Relaxed structures from a DFT study of an O vacancy near the interface of amorphous Al2O3 on amorphous SiO2

They can include metastable forms and reference structures, such as a clean host or a free molecule. Learned potentials proposed many of the starting structures, and made any amorphous part.

A periodic cell (Al52O147Si35, charge +2), relaxed in r2SCAN:
234
Lattice="11 0 0 0 11 0 0 0 24.3453" pbc="T T T"
Al 2.059 8.935 -0.001
Al 5.407 1.045 0.054
Al 2.473 2.839 0.076
Si 7.043 7.44 0.228
O 3.906 8.95 0.244
O 0.935 2.006 0.309
O 3.038 6.138 0.31
O 4.091 2.147 0.429
Si 8.845 5.225 0.389
Al 5.957 4.813 0.572
O 2.122 10.597 0.742
Al 10.508 2.895 0.874
Al 0.441 0.414 1.024
O 7.627 4.395 1.147
Al 9.848 7.839 1.114
O 6.016 6.546 1.178
O 8.06 8.328 1.187
O 9.679 1.424 1.33
Al 3.683 10.235 1.539
O 9.507 6.111 1.621
O 1.776 8.141 1.584
O 5.122 0.241 1.688
O 2.616 3.53 1.75
Al 2.382 6.487 1.859
Al 4.178 2.872 2.119
O 5.41 4.084 2.074
O 10.884 3.558 2.475
O 10.478 8.578 2.537
Al 8.527 1.189 2.612
O 7.468 10.788 2.734
O 0.478 0.003 2.782
O 1.216 5.561 2.817
Al 7.438 9.045 2.795
Al 1.194 9.342 2.849
Al 7.112 4.085 2.946
Al 10.348 5.213 2.898
Al 5.419 6.792 2.893
O 7.092 2.245 3.003
O 5.837 8.45 3.014
Al 1.564 3.714 3.133
O 3.038 9.957 3.143
Al 5.941 0.843 3.197
O 3.668 6.531 3.175
O 4.409 1.962 3.638
O 8.713 4.388 3.705
O 6.332 5.606 3.934
O 1.636 2.07 3.96
O 8.407 8.286 4.049
O 9.351 1.171 4.155
Al 10.227 7.983 4.244
Al 0.17 1.1 4.256
O 10.203 6.243 4.295
O 0.98 8.573 4.448
O 2.79 4.099 4.45
Al 3.86 10.352 4.616
Al 3.094 5.782 4.707
O 5.569 10.848 4.679
Al 3.126 2.349 4.977
Al 9.15 5.141 5.26
O 3.63 8.832 5.536
O 2.989 0.54 5.628
O 10.779 2.492 5.644
O 0.18 10.789 5.598
Al 9.047 1.892 5.741
Al 6.197 5.907 5.722
Al 7.945 8.123 5.75
Al 1.941 8.294 5.842
O 4.387 5.794 5.889
O 1.929 6.552 5.902
O 8.07 6.287 6.099
O 8.047 9.893 6.09
Al 6.664 10.966 6.093
O 7.107 1.654 6.219
O 6.185 7.7 6.155
O 9.861 8.2 6.178
O 8.664 3.608 6.308
Al 1.596 0.041 6.577
O 10.469 5.316 6.59
Al 9.775 10.078 6.642
O 3.489 2.94 6.829
Al 4.835 8.598 6.763
O 6.05 4.471 6.885
Al 10.669 3.59 6.977
O 9.369 0.806 7.133
Al 7.162 3.173 7.119
Al 4.258 4.579 7.301
O 1.783 9.392 7.285
O 5.753 10.073 7.288
Al 1.45 5.74 7.424
Al 9.685 6.677 7.504
O 1.272 4.003 7.595
O 1.254 1.194 7.837
Al 2.237 2.666 8.166
O 3.1 5.734 8.215
O 0.345 6.843 8.367
O 4.077 8.744 8.412
O 10.406 10.029 8.386
Al 10.52 1.006 8.472
O 10.118 2.825 8.515
O 8.723 7.91 8.508
O 8.803 5.494 8.72
O 7.331 3.212 8.906
Al 2.489 9.32 8.926
Al 5.586 9.565 8.972
O 4.458 3.984 9.137
Al 9.004 3.853 9.374
Al 7.672 6.742 9.395
Al 9.668 8.953 9.56
O 6.34 8.172 9.672
O 5.35 0.121 9.761
Al 6.035 3.974 9.853
O 2.577 10.78 9.95
O 1.996 2.628 9.954
Al 3.394 5.228 9.976
O 6.353 5.653 10.092
Al 0.719 6.801 10.084
O 2.016 8.061 10.136
O 10.843 0.768 10.277
O 1.585 5.308 10.293
O 8.21 1.25 10.573
Al 6.51 1.09 10.746
Al 1.616 1.127 10.845
O 4.135 6.652 10.948
O 10.386 7.69 10.872
O 9.052 9.887 10.857
O 9.655 4.063 10.959
O 7.968 7.057 11.11
Al 4.088 10.774 11.137
Si 9.459 0.402 11.154
O 6.057 2.795 11.235
Al 6 7.181 11.183
Al 1.507 3.832 11.39
Si 3.061 7.804 11.446
O 3.926 9.117 11.597
O 3.32 4.119 11.705
O 5.712 0.198 12.053
O 3.051 0.826 12.132
Si 9.201 7.358 12.079
O 0.865 2.242 12.18
Si 9.257 4.457 12.472
O 7.635 4.337 12.625
O 2.056 7.271 12.574
O 9.804 0.769 12.678
O 0.949 4.821 12.736
Si 6.496 3.248 12.822
O 9.626 5.993 12.806
O 6.13 7.904 12.762
O 8.723 8.401 13.204
Si 10.659 2.011 13.314
Si 3.664 4.077 13.32
O 9.801 3.348 13.487
O 5.268 4.02 13.481
Si 6.102 0.421 13.629
O 6.895 1.862 13.566
Si 1.646 5.991 13.569
Si 3.219 1.112 13.775
Si 7.182 8.543 13.808
O 3.064 2.707 13.964
O 3.076 5.372 14.084
O 6.957 10.162 14.082
O 4.667 0.624 14.32
O 2.138 0.21 14.524
O 0.686 6.582 14.692
O 0.058 1.618 14.803
O 7.079 7.82 15.23
Si 0.998 0.597 15.627
O 0.219 10.302 16.116
Si 10.996 6.534 16.159
O 9.82 5.421 16.316
O 10.314 7.966 16.474
Si 6.901 7.855 16.843
O 1.682 1.326 16.857
O 1.185 6.23 17.183
O 5.432 7.312 17.226
Si 10.696 9.308 17.285
O 7.143 9.423 17.295
O 7.826 6.694 17.474
O 8.194 1.175 17.591
O 1.694 3.719 17.747
Si 8.869 5.482 17.652
O 8.216 3.985 17.853
O 3.259 8.354 17.941
O 9.486 9.972 18.095
Si 8.005 10.585 18.088
Si 1.829 2.188 18.2
Si 1.901 5.243 18.231
O 3.457 5.69 18.203
Si 4.253 7.113 18.289
O 0.762 8.965 18.423
Si 8.048 2.521 18.564
O 3.297 1.933 18.829
O 9.796 6.003 18.875
Si 2.236 8.967 19.027
O 6.576 2.285 19.234
O 0.763 1.652 19.323
O 2.626 10.468 19.401
O 7.322 10.758 19.552
O 1.177 5.331 19.685
O 9.109 2.484 19.812
O 4.74 7.21 19.849
Si 3.361 0.776 19.965
O 4.877 0.417 20.233
Si 6.381 0.946 20.151
Si 10.702 5.784 20.199
O 2.332 8.007 20.323
Si 0.867 1.392 20.946
O 9.822 4.748 21.055
Si 3.677 7.481 21.058
Si 9.612 3.185 21.198
O 10.905 6.984 21.227
O 2.474 1.292 21.25
O 0.18 0.083 21.595
O 0.06 2.602 21.639
O 6.721 1.278 21.666
O 3.399 6.209 21.988
O 4.26 8.697 21.956
O 9.8 9.035 22.196
O 8.523 2.97 22.377
Si 10.923 7.897 22.534
Si 10.148 10.51 22.719
Si 7.77 1.612 22.817
O 8.845 0.424 22.877
O 1.41 8.465 22.854
O 2.515 4.014 23.2
Si 3.476 5.298 23.325
Si 4.919 9.226 23.293
O 5.114 10.79 23.293
O 5.026 4.812 23.521
O 6.288 8.393 23.57
O 7.923 6.264 23.849
O 10.448 7.272 23.958
O 6.945 1.792 24.197
O 9.941 4.202 24.248
O 10.735 10.288 24.231

A periodic cell (Al52O147Si35, charge +1, net moment 1 μB), relaxed in r2SCAN:
234
Lattice="11 0 0 0 11 0 0 0 24.3453" pbc="T T T"
Al 5.412 1.047 0.05
Al 1.881 9.174 -0.002
Al 2.487 2.84 0.065
Si 7.011 7.459 0.244
O 3.821 8.992 0.226
O 0.922 2.039 0.278
O 3.041 6.122 0.338
O 4.138 2.2 0.413
Si 8.78 5.209 0.377
Al 5.89 4.84 0.595
O 2.228 10.778 0.816
Al 10.485 2.896 0.853
Al 0.516 0.483 1.117
O 7.561 4.398 1.139
O 5.986 6.564 1.192
Al 9.831 7.8 1.153
O 8.053 8.326 1.2
O 9.738 1.397 1.387
O 9.475 6.076 1.601
O 1.734 8.232 1.554
Al 3.715 10.206 1.585
O 5.137 0.251 1.684
O 2.599 3.501 1.739
Al 2.349 6.568 1.84
Al 4.165 2.872 2.127
O 5.37 4.109 2.103
O 10.869 3.58 2.441
Al 8.537 1.188 2.637
O 10.453 8.558 2.57
O 7.475 10.792 2.736
O 1.19 5.592 2.766
Al 7.427 9.051 2.814
O 0.493 10.987 2.837
Al 10.324 5.216 2.895
Al 5.387 6.821 2.908
Al 1.185 9.331 2.908
O 7.089 2.251 2.975
Al 7.082 4.101 2.954
O 5.809 8.483 2.983
Al 1.55 3.736 3.11
Al 5.935 0.851 3.203
O 3.63 6.582 3.175
O 3.053 9.914 3.183
O 4.401 1.969 3.64
O 8.69 4.395 3.694
O 1.613 2.09 3.946
O 6.312 5.635 3.933
O 8.371 8.271 4.067
O 9.349 1.169 4.173
Al 0.168 1.108 4.306
O 10.187 6.235 4.294
Al 10.201 7.976 4.285
O 2.773 4.117 4.415
O 0.968 8.552 4.484
Al 3.078 5.795 4.704
Al 3.867 10.328 4.661
O 5.568 10.855 4.671
Al 3.103 2.355 4.973
Al 9.129 5.137 5.266
O 2.96 0.535 5.619
O 10.771 2.498 5.644
O 3.634 8.816 5.589
O 0.172 10.784 5.622
Al 6.178 5.919 5.734
Al 9.031 1.897 5.753
Al 7.916 8.125 5.781
O 4.373 5.774 5.871
O 1.915 6.541 5.904
Al 1.944 8.286 5.879
O 8.043 6.284 6.089
O 8.036 9.899 6.086
Al 6.656 10.978 6.102
O 7.106 1.668 6.182
O 6.159 7.703 6.191
O 9.839 8.198 6.184
O 8.648 3.612 6.292
Al 1.59 0.028 6.605
O 10.448 5.312 6.587
Al 9.753 10.085 6.664
O 3.464 2.941 6.795
O 6.037 4.467 6.88
Al 4.827 8.617 6.86
Al 10.669 3.592 6.983
O 9.36 0.816 7.133
Al 7.153 3.173 7.115
Al 4.242 4.572 7.291
O 1.767 9.381 7.311
O 5.713 10.115 7.263
Al 1.454 5.739 7.437
Al 9.678 6.666 7.525
O 1.273 4.004 7.594
O 1.237 1.202 7.839
Al 2.239 2.663 8.177
O 3.102 5.748 8.207
O 0.335 6.83 8.359
O 10.366 10.038 8.405
Al 10.498 1.008 8.493
O 10.102 2.828 8.502
O 8.709 7.898 8.505
O 4.097 8.814 8.48
O 8.776 5.478 8.71
O 7.329 3.193 8.891
Al 2.492 9.325 8.957
Al 5.731 9.698 9.012
O 4.407 3.95 9.102
Al 8.993 3.841 9.386
Al 7.616 6.722 9.357
O 6.285 8.086 9.586
Al 9.584 8.988 9.578
O 5.047 0.233 9.689
Al 5.989 3.898 9.835
O 1.954 2.635 9.953
Al 3.376 5.221 9.97
O 2.43 10.754 9.994
O 6.309 5.587 10.072
Al 0.687 6.805 10.081
O 1.989 8.043 10.136
O 10.809 0.813 10.295
O 1.565 5.315 10.282
Al 6.538 0.915 10.547
O 8.236 1.362 10.755
Al 1.573 1.134 10.852
O 9.766 4.083 10.925
O 4.097 6.648 10.937
O 10.342 7.672 10.867
O 9.073 9.919 10.92
O 7.93 7.021 11.073
Al 5.944 7.136 11.114
Al 4.017 10.78 11.103
Si 9.463 0.436 11.225
O 5.993 2.676 11.152
Al 1.466 3.844 11.374
Si 3.032 7.806 11.445
O 3.853 9.133 11.629
O 3.295 4.117 11.677
O 5.727 0.103 11.949
O 3.023 0.846 12.118
Si 9.157 7.312 12.05
O 0.869 2.265 12.199
Si 9.254 4.418 12.422
O 7.638 4.223 12.456
O 2.044 7.264 12.586
Si 6.488 3.142 12.691
O 0.941 4.824 12.748
O 6.074 7.86 12.693
O 9.901 0.722 12.753
O 9.571 5.954 12.804
O 8.675 8.346 13.181
Si 10.686 2.026 13.344
Si 3.694 4.058 13.275
O 5.301 3.979 13.379
Si 6.095 0.352 13.515
O 6.878 1.795 13.509
O 9.774 3.332 13.475
Si 1.671 5.977 13.568
Si 3.228 1.106 13.743
Si 7.123 8.485 13.74
O 3.104 2.702 13.963
O 6.92 10.094 14.043
O 3.111 5.352 14.055
O 4.668 0.562 14.237
O 2.141 0.227 14.525
O 0.741 6.566 14.726
O 0.12 1.727 14.852
O 6.989 7.704 15.14
Si 1.029 0.647 15.633
O 0.183 10.386 16.112
Si 0.048 6.543 16.182
O 9.864 5.437 16.331
O 10.415 7.992 16.525
Si 6.891 7.815 16.748
O 1.764 1.314 16.878
O 7.195 9.399 17.076
O 1.211 6.224 17.232
O 5.44 7.315 17.25
Si 10.727 9.376 17.293
O 7.837 6.687 17.412
O 8.184 1.173 17.553
Si 8.873 5.478 17.633
O 1.733 3.708 17.822
O 8.203 3.98 17.823
O 3.26 8.362 17.944
Si 7.969 10.553 17.949
O 9.459 9.967 18.082
Si 1.908 2.167 18.224
Si 1.917 5.244 18.284
O 3.472 5.695 18.255
Si 4.259 7.128 18.311
O 0.828 9.19 18.44
Si 8.113 2.51 18.543
O 3.379 1.934 18.859
O 9.762 5.99 18.892
Si 2.293 9.032 19.05
O 0.854 1.59 19.338
O 7.113 10.62 19.316
O 6.741 2.25 19.394
O 2.853 10.459 19.509
O 9.281 2.518 19.687
O 1.161 5.355 19.722
O 4.73 7.241 19.871
Si 3.457 0.84 20.058
Si 6.501 0.839 20.183
Si 10.678 5.804 20.214
O 2.309 8.022 20.314
O 4.955 0.643 20.504
Si 0.928 1.404 20.965
Si 9.637 3.177 21.137
O 9.836 4.749 21.087
Si 3.651 7.505 21.073
O 10.826 7.035 21.221
O 2.525 1.37 21.301
O 0.311 0.063 21.623
O 7.203 0.735 21.61
O 0.064 2.586 21.63
O 4.247 8.723 21.949
O 3.367 6.229 21.994
O 8.454 2.908 22.206
O 9.825 9.11 22.293
Si 10.92 7.908 22.556
Si 7.915 1.508 22.808
Si 10.329 10.54 22.802
O 1.42 8.45 22.855
O 9.195 0.598 23.179
O 2.508 4.025 23.193
Si 3.458 5.318 23.333
Si 4.861 9.251 23.311
O 5.082 10.815 23.277
O 5.015 4.844 23.508
O 6.239 8.427 23.614
O 7.889 6.285 23.851
O 10.437 7.284 23.975
O 6.961 1.74 24.085
O 9.829 4.148 24.206
O 0.049 10.228 24.27

A periodic cell (Al52O147Si35, charge +2), relaxed in HSE06:
234
Lattice="11 0 0 0 11 0 0 0 24.3453" pbc="T T T"
Al 2.051 8.934 0.012
Al 5.404 1.052 0.051
Al 2.468 2.843 0.091
Si 7.037 7.438 0.249
O 3.896 8.965 0.247
O 0.931 2.011 0.329
O 3.031 6.136 0.322
O 4.082 2.143 0.44
Si 8.834 5.223 0.401
Al 5.95 4.816 0.586
O 2.107 10.591 0.761
Al 10.502 2.895 0.89
Al 0.431 0.418 1.037
Al 9.84 7.834 1.124
O 7.616 4.402 1.163
O 6.009 6.545 1.193
O 8.056 8.32 1.207
O 9.68 1.425 1.353
Al 3.675 10.246 1.542
O 9.512 6.106 1.621
O 1.781 8.138 1.596
O 5.119 0.248 1.688
O 2.618 3.529 1.762
Al 2.384 6.485 1.871
Al 4.176 2.865 2.128
O 5.408 4.074 2.083
O 10.885 3.566 2.483
O 10.481 8.575 2.538
Al 8.524 1.186 2.628
O 7.461 10.789 2.742
O 0.476 0.004 2.794
O 1.22 5.559 2.83
Al 7.435 9.045 2.808
Al 10.349 5.216 2.904
Al 5.42 6.788 2.907
Al 1.196 9.346 2.851
O 7.09 2.242 3.011
Al 7.108 4.084 2.954
O 5.844 8.44 3.03
Al 1.565 3.717 3.14
O 3.041 9.965 3.148
Al 5.937 0.843 3.2
O 3.671 6.526 3.185
O 4.4 1.955 3.644
O 8.709 4.393 3.707
O 6.328 5.598 3.942
O 1.625 2.078 3.971
O 8.413 8.299 4.058
O 9.347 1.166 4.168
Al 10.227 7.987 4.247
Al 0.165 1.099 4.268
O 10.195 6.248 4.294
O 2.79 4.097 4.457
O 0.978 8.577 4.452
Al 3.856 10.367 4.62
Al 3.097 5.777 4.715
O 5.568 10.856 4.689
Al 3.116 2.349 4.981
Al 9.142 5.148 5.258
O 3.63 8.846 5.538
O 2.978 0.546 5.631
O 0.175 10.786 5.608
O 10.773 2.482 5.654
Al 6.194 5.906 5.727
Al 9.046 1.884 5.753
Al 7.946 8.121 5.754
Al 1.946 8.3 5.841
O 4.387 5.787 5.897
O 1.937 6.558 5.907
O 8.061 6.287 6.097
O 8.045 9.887 6.102
Al 6.668 10.966 6.1
O 7.114 1.651 6.227
O 6.183 7.699 6.157
O 9.858 8.197 6.182
O 8.666 3.606 6.309
Al 1.59 0.041 6.583
O 10.462 5.318 6.583
Al 9.773 10.074 6.651
O 3.48 2.94 6.838
Al 4.84 8.61 6.758
O 6.048 4.461 6.877
Al 10.653 3.591 6.974
O 9.364 0.798 7.141
Al 7.165 3.173 7.119
Al 4.261 4.569 7.303
O 1.79 9.394 7.287
O 5.755 10.077 7.293
Al 1.454 5.735 7.421
Al 9.692 6.677 7.505
O 1.257 4.002 7.587
O 1.251 1.194 7.841
Al 2.223 2.672 8.161
O 3.097 5.712 8.212
O 0.351 6.832 8.367
O 4.081 8.744 8.405
O 10.408 10.027 8.388
Al 10.518 1.008 8.469
O 10.111 2.826 8.513
O 8.736 7.909 8.51
O 8.808 5.498 8.716
O 7.333 3.217 8.902
Al 2.497 9.319 8.926
Al 5.585 9.56 8.973
O 4.478 3.994 9.143
Al 8.999 3.858 9.366
Al 7.684 6.746 9.395
Al 9.685 8.944 9.563
O 6.344 8.165 9.659
O 5.352 0.111 9.768
O 2.008 2.631 9.95
Al 6.05 3.979 9.862
O 2.577 10.778 9.949
Al 3.4 5.222 9.971
O 6.376 5.654 10.103
Al 0.73 6.794 10.083
O 2.023 8.056 10.133
O 10.845 0.773 10.269
O 1.596 5.304 10.293
O 8.202 1.204 10.546
Al 1.617 1.129 10.835
Al 6.508 1.084 10.751
O 4.142 6.644 10.933
O 10.398 7.678 10.871
O 9.098 9.87 10.874
O 9.607 4.052 10.962
Si 9.466 0.395 11.142
O 7.977 7.078 11.102
Al 4.083 10.769 11.133
O 6.085 2.797 11.241
Al 6.007 7.179 11.171
Al 1.528 3.831 11.394
Si 3.074 7.795 11.435
O 3.94 9.107 11.571
O 3.331 4.115 11.709
O 5.697 0.207 12.055
O 3.043 0.811 12.132
Si 9.206 7.36 12.075
O 0.869 2.245 12.167
Si 9.246 4.456 12.477
O 2.083 7.267 12.574
O 9.796 0.79 12.658
O 7.633 4.332 12.673
O 0.966 4.826 12.729
Si 6.499 3.238 12.838
O 9.627 5.989 12.791
O 6.129 7.889 12.751
O 8.716 8.384 13.211
Si 10.663 2.015 13.299
Si 3.665 4.066 13.324
O 9.822 3.358 13.484
O 5.265 3.998 13.491
Si 6.094 0.412 13.629
O 6.89 1.848 13.573
Si 1.663 5.99 13.566
Si 3.217 1.101 13.771
Si 7.172 8.53 13.8
O 3.062 2.695 13.955
O 3.083 5.361 14.088
O 6.945 10.148 14.065
O 4.661 0.614 14.322
O 2.14 0.201 14.524
O 0.7 6.582 14.684
O 0.056 1.6 14.78
O 7.048 7.816 15.222
Si 1 0.599 15.618
O 0.236 10.308 16.13
Si 0.011 6.538 16.151
O 9.833 5.431 16.31
O 10.341 7.971 16.469
O 1.679 1.359 16.828
Si 6.894 7.854 16.835
O 1.201 6.227 17.169
O 5.434 7.313 17.245
Si 10.709 9.309 17.289
O 7.151 9.42 17.276
O 7.826 6.691 17.448
O 8.196 1.173 17.569
Si 8.871 5.486 17.636
O 1.682 3.728 17.765
O 8.222 3.986 17.824
O 3.259 8.34 17.952
O 9.487 9.972 18.08
Si 8.008 10.585 18.066
Si 1.826 2.192 18.185
Si 1.899 5.251 18.234
O 3.457 5.685 18.212
Si 4.254 7.105 18.302
O 0.767 8.969 18.433
Si 8.052 2.524 18.535
O 3.295 1.937 18.803
O 9.783 6.012 18.867
Si 2.243 8.969 19.032
O 6.585 2.289 19.209
O 0.767 1.634 19.299
O 2.639 10.471 19.378
O 7.314 10.76 19.521
O 1.164 5.365 19.677
O 9.115 2.493 19.777
Si 3.362 0.784 19.94
O 4.737 7.196 19.86
Si 6.383 0.95 20.121
O 4.877 0.435 20.207
Si 10.687 5.802 20.192
O 2.345 8.027 20.34
Si 0.868 1.395 20.923
O 9.813 4.753 21.034
Si 3.682 7.478 21.071
O 2.474 1.296 21.222
Si 9.612 3.189 21.166
O 10.883 6.99 21.234
O 0.178 0.103 21.595
O 6.729 1.266 21.637
O 0.065 2.616 21.595
O 3.397 6.21 22.002
O 4.279 8.684 21.969
O 9.805 9.054 22.191
O 8.527 2.96 22.341
Si 10.909 7.907 22.539
Si 10.149 10.527 22.716
Si 7.765 1.613 22.791
O 8.84 0.43 22.878
O 1.397 8.46 22.873
O 2.517 4.014 23.215
Si 3.473 5.3 23.338
Si 4.92 9.229 23.306
O 5.112 10.792 23.299
O 5.021 4.818 23.537
O 6.286 8.402 23.604
O 7.909 6.262 23.868
O 10.421 7.288 23.958
O 6.931 1.805 24.162
O 10.736 10.31 24.224
O 9.914 4.187 24.261

A periodic cell (Al52O147Si35, charge +1, net moment 1 μB), relaxed in HSE06:
234
Lattice="11 0 0 0 11 0 0 0 24.3453" pbc="T T T"
Al 2.387 8.395 0.031
Al 5.371 0.998 0.126
Al 2.519 2.91 0.141
O 2.888 6.341 0.193
Si 7.129 7.41 0.244
O 4.186 8.71 0.348
O 1.062 1.961 0.37
Si 8.901 5.147 0.408
O 4.09 2.153 0.512
Al 6.008 4.814 0.59
O 2.358 10.284 0.589
Al 0.863 0.223 0.734
Al 10.53 2.807 0.845
O 7.657 4.349 1.149
O 9.47 1.529 1.195
O 6.076 6.541 1.183
Al 9.853 7.756 1.204
O 8.097 8.303 1.239
O 9.563 6.033 1.633
Al 3.822 10.031 1.578
O 5.143 0.194 1.744
O 1.886 7.992 1.692
O 2.666 3.698 1.772
Al 2.408 6.315 1.926
O 5.452 4.096 2.084
Al 4.191 2.93 2.18
O 10.941 3.548 2.397
O 0.614 10.873 2.488
Al 8.509 1.266 2.562
O 10.53 8.526 2.567
Al 7.427 9.092 2.809
Al 1.261 9.205 2.835
O 7.494 10.837 2.791
Al 5.46 6.774 2.914
Al 7.145 4.103 2.991
Al 10.341 5.148 2.976
O 1.22 5.535 2.955
O 5.831 8.454 2.974
O 7.092 2.266 3.113
Al 1.542 3.687 3.186
O 3.715 6.428 3.176
O 3.07 9.902 3.158
Al 5.94 0.852 3.268
O 4.421 1.978 3.645
O 8.777 4.376 3.684
Al 0.319 0.893 3.892
O 1.666 2.003 3.891
O 6.385 5.605 3.93
O 9.597 1.366 3.962
O 8.416 8.401 4.064
O 10.175 6.268 4.309
Al 10.215 7.998 4.298
O 2.773 4.064 4.454
O 0.984 8.573 4.481
Al 3.853 10.34 4.654
O 5.551 10.854 4.734
Al 3.065 5.749 4.753
Al 3.157 2.343 4.997
Al 9.128 5.193 5.319
Al 9.414 2.384 5.391
O 10.89 3.295 5.422
O 0.223 10.927 5.428
O 2.982 0.554 5.611
O 3.597 8.842 5.577
Al 6.238 5.935 5.75
O 4.422 5.712 5.829
Al 7.907 8.218 5.756
Al 1.91 8.354 5.906
O 8.365 3.643 6.045
O 8.015 6.398 6.005
O 2.033 6.615 6.085
O 6.121 7.735 6.135
O 7.976 10.036 6.101
O 9.845 8.333 6.163
Al 6.51 0.018 6.273
Al 9.685 10.445 6.42
Al 1.557 0.164 6.571
O 9.444 1.254 6.74
O 3.555 2.967 6.725
O 10.308 5.474 6.698
O 6.539 1.628 6.762
Al 4.744 8.529 6.835
Al 0.006 3.94 7.009
O 6.12 4.586 7.01
Al 7.127 3.159 7.166
Al 4.372 4.552 7.276
O 1.718 9.517 7.274
O 5.702 9.933 7.384
Al 9.848 6.905 7.569
O 1.272 1.497 7.683
O 1.569 4.255 7.681
Al 1.905 5.96 7.774
O 10.31 10.538 8.08
Al 2.503 2.817 8.235
Al 10.498 1.363 8.267
O 3.581 5.89 8.335
O 10.14 3.164 8.374
O 0.525 6.898 8.467
O 3.896 8.727 8.484
O 9.044 8.215 8.59
O 8.726 5.809 8.741
O 7.395 3.368 8.966
O 4.318 3.675 9.039
Al 2.235 9.328 9.033
Al 5.436 9.449 9.041
Al 8.991 4.149 9.306
Al 10.239 9.306 9.319
Al 7.918 7.207 9.456
O 6.335 8.065 9.677
Al 5.909 3.755 9.847
O 5.242 10.995 9.824
O 1.987 2.688 9.954
O 2.488 10.83 9.997
O 10.789 1.029 10.109
Al 3.773 5.338 10.131
O 1.843 5.387 10.212
Al 0.773 6.798 10.257
O 8.121 0.979 10.448
O 5.707 5.365 10.413
O 2.007 8.098 10.373
Al 6.461 0.891 10.771
Al 1.558 1.211 10.802
O 9.521 9.841 10.786
O 9.644 4.192 10.911
Si 9.52 0.41 11.01
O 10.389 7.327 11.137
O 5.961 2.572 11.22
O 4.097 6.838 11.184
O 7.862 6.838 11.158
Al 3.986 10.788 11.181
Al 1.612 3.914 11.315
Al 5.954 6.989 11.269
Si 3.005 7.92 11.693
O 3.381 4.12 11.766
O 3.759 9.271 11.918
O 5.69 0.053 12.098
O 3.063 0.946 12.128
O 0.879 2.297 12.16
Si 9.136 7.187 12.157
Si 9.178 4.393 12.444
O 9.796 0.82 12.535
O 7.578 4.118 12.469
O 0.935 4.941 12.588
Si 6.428 3.09 12.78
O 2.054 7.349 12.838
O 6.097 7.823 12.803
O 9.351 5.868 13.046
Si 10.657 2.003 13.237
O 8.648 8.357 13.153
O 9.798 3.324 13.448
Si 3.665 4.024 13.381
O 5.269 3.898 13.524
O 6.865 1.746 13.571
Si 1.617 5.966 13.608
Si 6.056 0.321 13.658
Si 3.2 1.098 13.771
Si 7.147 8.474 13.828
O 3.033 2.68 14.041
O 3.017 5.289 14.14
O 6.901 10.075 14.158
O 4.629 0.586 14.343
O 2.107 0.164 14.473
O 10.997 1.535 14.723
O 0.607 6.412 14.753
O 7.098 7.76 15.266
Si 0.976 0.577 15.565
Si 10.941 6.514 16.208
O 0.237 10.305 16.161
O 9.769 5.42 16.438
O 10.286 7.973 16.459
O 1.681 1.391 16.732
Si 6.866 7.848 16.862
O 5.383 7.31 17.206
O 1.13 6.29 17.258
Si 10.661 9.305 17.29
O 7.086 9.419 17.314
O 8.136 1.182 17.598
O 7.768 6.714 17.571
O 1.698 3.772 17.653
Si 8.815 5.508 17.756
O 8.163 4.008 17.936
O 3.197 8.332 17.915
Si 1.818 2.237 18.077
O 9.434 9.98 18.068
Si 7.953 10.59 18.088
Si 1.855 5.258 18.243
O 3.412 5.703 18.253
Si 4.214 7.121 18.276
O 0.695 8.937 18.454
Si 7.989 2.519 18.579
O 3.266 1.966 18.745
O 9.734 6.049 18.979
Si 2.192 8.98 18.993
O 0.717 1.738 19.173
O 6.505 2.29 19.217
O 2.58 10.505 19.232
O 7.266 10.774 19.552
O 1.109 5.253 19.687
O 9.038 2.44 19.831
O 4.73 7.26 19.823
Si 3.302 0.788 19.857
Si 6.307 0.956 20.136
O 4.803 0.415 20.177
Si 10.665 5.739 20.268
O 2.356 8.106 20.345
Si 0.786 1.407 20.774
Si 3.688 7.512 21.047
O 2.377 1.259 21.125
O 9.729 4.704 21.069
Si 9.567 3.136 21.209
O 10.98 0.104 21.255
O 10.982 6.843 21.366
O 0.056 2.602 21.567
O 6.595 1.332 21.651
O 3.402 6.191 21.917
O 4.322 8.62 22.037
O 9.921 8.98 22.11
O 8.539 2.842 22.415
Si 10.109 10.521 22.505
Si 0.007 7.875 22.591
O 8.678 0.238 22.683
Si 7.705 1.511 22.792
O 1.515 8.351 22.917
O 2.507 4.068 23.252
Si 3.444 5.363 23.299
Si 5.055 9.146 23.34
O 5.115 10.716 23.38
O 6.467 8.365 23.515
O 4.97 4.906 23.612
O 7.997 6.219 23.882
O 10.83 10.539 23.931
O 10.478 7.356 24.029
O 6.899 1.715 24.174
O 10.001 4.16 24.221
